Relaxed structures: GaAs0.125Sb0.875/AlAs0.25Sb0.75 on In0.425Ga0.575As(001)

Each layer is strained to the substrate's lattice, and an alloy is one quasirandom cell.

Bulk AlAs0.25Sb0.75, strained in its (001) plane (16 Al, 4 As and 12 Sb atoms), relaxed in r2SCAN+rVV10:
32
Lattice="8.2533 0 0 0 8.2533 0 0 0 12.4572" pbc="T T T"
Al 0.003 4.016 0.689
Al 4.122 4.004 0.711
Al 0.093 0.106 0.789
Al 4.025 0.118 0.808
As 2.044 0.07 2.303
Sb 6.2 0.055 2.308
Sb 2.048 4.089 2.312
Sb 6.204 4.069 2.307
Al 2.056 6.308 3.743
Al 6.19 6.191 3.842
Al 1.969 1.976 3.879
Al 6.298 2.06 3.984
As 0.033 2.047 5.418
Sb 4.107 2.05 5.416
Sb 0.025 6.202 5.423
Sb 4.097 6.206 5.419
Al 0.003 0.116 6.935
Al 0.019 4.005 6.918
Al 4.127 0.017 7.037
Al 4.112 4.11 7.017
Sb 2.037 0.061 8.594
Sb 6.219 0.061 8.592
Sb 2.038 4.059 8.597
Sb 6.217 4.062 8.594
Al 2.046 6.188 10.095
Al 6.206 6.202 10.116
Al 6.19 2.043 10.321
Al 2.062 2.058 10.305
As 0.014 2.034 11.706
As 4.11 2.034 11.707
Sb 0.014 6.212 11.718
Sb 4.112 6.211 11.712

A superlattice of the two layers (24 Al, 10 As, 24 Ga and 38 Sb atoms), relaxed in r2SCAN:
96
Lattice="8.2533 0 0 0 8.2533 0 0 0 37.4207" pbc="T T T"
Ga 0.042 4.01 0.687
Ga 4.096 4.142 0.731
Ga 0.096 0.1 0.832
Ga 4.028 8.252 0.884
Sb 6.191 0.035 2.341
Sb 2.065 4.104 2.33
Sb 6.195 4.087 2.27
As 2.06 0.047 2.351
Ga 6.222 6.171 3.831
Ga 2.042 6.291 3.769
Ga 2.143 1.99 3.889
Ga 6.086 2.076 3.954
Sb 0.002 2.056 5.42
As 4.103 2.05 5.411
Sb 0.019 6.202 5.417
Sb 4.117 6.198 5.36
Ga 4.127 0.079 6.894
Ga 4.109 4.043 6.881
Ga 8.248 0.003 7.003
Ga 0.009 4.127 6.989
Sb 2.086 0.014 8.538
Sb 6.162 0.016 8.537
Sb 2.085 4.113 8.537
Sb 6.163 4.117 8.539
Ga 2.065 2.068 10.135
Ga 6.189 2.053 10.149
Ga 2.072 6.186 10.113
Ga 6.172 6.208 10.13
Sb 0.01 2.049 11.728
Sb 4.117 2.051 11.726
Sb 0.007 6.206 11.727
Sb 4.111 6.205 11.722
Ga 4.034 0 13.337
Ga 4.144 4.129 13.276
Ga 8.234 4.116 13.303
Ga 0.092 0.014 13.37
As 2.086 0.022 14.836
Sb 2.081 4.118 14.839
Sb 6.168 0.01 14.851
Sb 6.169 4.107 14.916
Ga 2.081 6.292 16.288
Ga 2.137 1.976 16.362
Ga 6.174 6.221 16.443
Ga 6.085 2.018 16.508
Sb 0.033 2.012 17.933
As 4.063 2.003 17.933
Sb 0.053 6.245 17.926
Sb 4.074 6.226 17.98
Al 4.086 3.986 19.389
Al 4.015 0.119 19.536
Al 0.033 4.132 19.456
Al 0.112 0.001 19.613
Sb 6.177 4.084 21.008
As 2.074 0.047 21.092
Sb 6.179 0.034 21.065
Sb 2.073 4.099 21.077
Al 2.088 6.298 22.535
Al 1.971 1.976 22.637
Al 6.16 6.173 22.603
Al 6.303 2.073 22.705
As 0.026 2.048 24.166
Sb 4.119 2.054 24.166
Sb 0.016 6.195 24.169
Sb 4.105 6.2 24.225
Al 0.002 0.112 25.688
Al 0.018 4.004 25.676
Al 4.133 0.032 25.811
Al 4.115 4.095 25.796
Sb 2.035 0.063 27.363
Sb 6.227 0.066 27.363
Sb 2.034 4.056 27.366
Sb 6.223 4.061 27.363
Al 2.048 6.184 28.869
Al 6.211 6.202 28.884
Al 6.194 2.048 29.094
Al 2.061 2.062 29.082
As 0.012 2.044 30.484
As 4.117 2.044 30.485
Sb 0.012 6.205 30.495
Sb 4.12 6.204 30.487
Al 8.244 4.015 31.943
Al 0.092 0.109 32.009
Al 4.032 0.119 32.032
Al 4.139 4.005 31.965
As 2.044 0.077 33.513
Sb 6.206 0.062 33.536
Sb 2.049 4.085 33.547
Sb 6.209 4.063 33.602
Al 2.046 6.32 34.95
Al 1.973 1.967 35.111
Al 6.203 6.223 35.102
Al 6.311 2.023 35.266
Sb 4.075 6.249 36.627
As 0.066 2.006 36.68
Sb 4.092 2.018 36.672
Sb 0.051 6.23 36.674
